Relaxed structures: Fm-3m ScSb(100) on Pm-3m SrMg(100)

1 cell of ScSb(100) on 1 of SrMg(100), with [01-1] along [010]; the film is strained by +0.7% and +0.7% in the plane and +0.0% along its normal. The learned potential PET-MAD placed the film on the substrate, for up to three pairs of terminations. DFT then relaxed up to 6 Å on each side of the interface, with the rest of the substrate held and the rest of the film rigid, and the same atoms of each slab alone.

The interface (3 Mg, 4 Sb, 4 Sc and 3 Sr atoms), relaxed in r2SCAN+rVV10:
14
Lattice="4.1791 0 0 0 4.1791 0 0 0 34.56" pbc="T T F"
Sr 4.177 0.006 6.867
Mg 2.089 2.093 8.935
Sr 4.176 0 10.996
Mg 2.09 2.091 13.073
Sr 0.003 0.001 14.98
Mg 2.094 2.091 16.594
Sb 2.096 0.002 18.628
Sc 0.006 2.092 19.04
Sc 2.097 0.002 21.743
Sb 0.008 2.092 21.828
Sb 2.098 0.002 24.657
Sc 0.01 2.091 24.744
Sc 2.096 0.007 27.481
Sb 0.009 2.094 27.767

The strained slab of Fm-3m ScSb(100) alone (4 Sb and 4 Sc atoms), relaxed in r2SCAN+rVV10:
8
Lattice="4.1791 0 0 0 4.1791 0 0 0 22.4" pbc="T T F"
Sb 2.092 0.001 6.681
Sc 0.002 2.091 6.945
Sc 2.092 4.178 9.672
Sb 0.002 2.088 9.79
Sb 2.091 4.174 12.626
Sc 0.004 2.084 12.713
Sc 2.089 0 15.449
Sb 0.002 2.087 15.736

The interface (3 Mg, 4 Sb, 4 Sc and 3 Sr atoms), relaxed in r2SCAN+rVV10:
14
Lattice="4.1791 0 0 0 4.1791 0 0 0 35.84" pbc="T T F"
Mg 2.089 2.089 6.786
Sr 0 0 8.829
Mg 2.093 2.092 10.919
Sr 0.004 0.005 12.943
Mg 2.094 2.097 14.903
Sr 0.006 0.012 17.09
Sb 0.009 2.108 19.904
Sc 2.099 0.019 20.329
Sc 0.011 2.11 23.003
Sb 2.101 0.02 23.113
Sb 0.012 2.11 25.936
Sc 2.103 0.02 26.024
Sc 0.01 2.115 28.76
Sb 2.102 0.022 29.047
